Relaxed structures: In0.1875Al0.6875Ga0.125P/AlP on In0.1875Al0.6875Ga0.125P(001)

Each layer is strained to the substrate's lattice, and an alloy is one quasirandom cell.

Bulk In0.1875Al0.6875Ga0.125P, strained in its (001) plane (11 Al, 2 Ga, 3 In and 16 P atoms), relaxed in r2SCAN+rVV10:
32
Lattice="7.8333 0 0 0 7.8333 0 0 0 11.0638" pbc="T T T"
Al 3.947 3.948 0.69
Al 7.805 3.952 0.688
Al 3.948 7.802 0.692
In 7.8 7.8 0.691
P 1.958 4.017 1.988
P 5.877 3.931 2.099
P 2.055 7.736 2.074
P 5.775 7.829 2.186
In 1.972 1.978 3.48
Al 5.86 1.976 3.492
Al 1.972 5.858 3.476
Al 5.861 5.863 3.482
P 3.926 5.861 4.841
P 7.822 5.872 4.818
P 7.74 1.958 4.927
P 4.012 1.965 4.953
Al 3.945 3.946 6.225
Al 7.8 3.946 6.223
Al 3.946 7.798 6.226
Ga 7.803 7.8 6.225
P 1.965 4.009 7.496
P 1.958 7.741 7.523
P 5.862 3.926 7.606
P 5.872 7.823 7.629
In 1.978 1.971 8.967
Al 5.858 1.973 8.971
Ga 1.975 5.859 8.952
Al 5.863 5.861 8.962
P 7.828 5.778 10.261
P 3.931 5.876 10.345
P 7.736 2.057 10.373
P 4.016 1.957 10.459

A superlattice of the two layers (41 Al, 2 Ga, 5 In and 48 P atoms), relaxed in r2SCAN:
96
Lattice="7.8333 0 0 0 7.8333 0 0 0 32.7531" pbc="T T T"
Al 3.934 3.932 0.709
Al 7.816 3.932 0.701
Al 3.936 7.819 0.707
In 7.812 7.82 0.698
P 1.955 4.016 2.015
P 5.877 3.908 2.098
P 2.054 7.735 2.098
P 5.777 0.01 2.181
In 1.971 1.978 3.502
Al 5.86 1.973 3.509
Al 1.971 5.858 3.494
Al 5.861 5.861 3.466
P 3.935 5.86 4.842
P 7.814 5.87 4.82
P 7.738 1.957 4.941
P 4.014 1.964 4.967
Al 3.948 3.948 6.231
Al 7.797 3.948 6.229
Al 3.948 7.794 6.231
Ga 7.799 7.796 6.231
P 1.966 4.01 7.498
P 1.959 7.738 7.524
P 5.862 3.926 7.613
P 5.871 7.822 7.635
In 1.977 1.97 8.97
Al 5.859 1.972 8.975
Ga 1.975 5.859 8.954
Al 5.864 5.861 8.964
P 7.827 5.78 10.262
P 3.931 5.877 10.343
P 7.734 2.055 10.378
P 4.018 1.955 10.46
Al 3.948 3.951 11.747
Al 7.802 3.954 11.75
Al 3.95 7.799 11.756
In 7.796 7.796 11.761
P 1.959 4.021 13.038
P 2.059 7.734 13.135
P 5.873 3.942 13.16
P 5.77 7.82 13.258
In 1.977 1.985 14.528
Al 5.856 1.983 14.539
Al 1.977 5.854 14.531
Al 5.856 5.858 14.568
P 0.008 5.871 15.884
P 3.908 5.853 15.924
P 4.014 1.978 16.003
P 7.737 1.963 15.961
Al 3.93 3.933 17.312
Al 7.818 3.934 17.271
Al 3.93 7.817 17.275
Al 7.819 7.818 17.262
P 1.954 0 18.6
P 1.948 3.918 18.616
P 5.885 3.936 18.649
P 5.878 7.814 18.632
Al 1.954 1.956 19.956
Al 5.878 1.956 19.962
Al 1.955 5.879 19.959
Al 5.878 5.879 19.995
P 0.001 1.957 21.308
P 3.915 1.958 21.303
P 0.009 5.877 21.321
P 3.908 5.876 21.316
Al 0.003 0.003 22.656
Al 3.914 0.003 22.655
Al 0.003 3.915 22.656
Al 3.914 3.915 22.655
P 1.957 0.002 23.999
P 5.877 0.001 23.995
P 1.958 3.916 24.004
P 5.876 3.917 24
Al 1.956 1.955 25.343
Al 5.878 1.955 25.343
Al 1.955 5.879 25.344
Al 5.878 5.879 25.344
P 3.915 1.948 26.677
P 0.002 1.955 26.693
P 0.001 5.879 26.697
P 3.916 5.885 26.681
Al 0.003 0.003 28.048
Al 3.915 0.003 28.04
Al 0.003 3.914 28.036
Al 3.914 3.914 27.999
P 5.854 3.908 29.348
P 1.963 0.002 29.401
P 5.872 0.009 29.388
P 1.98 3.915 29.361
Al 1.98 1.977 30.732
Al 5.855 1.977 30.727
Al 1.981 5.857 30.725
Al 5.857 5.857 30.691
P -0.001 2.059 32.024
P 7.817 5.773 31.992
P 3.919 1.961 32.119
P 3.939 5.874 32.087
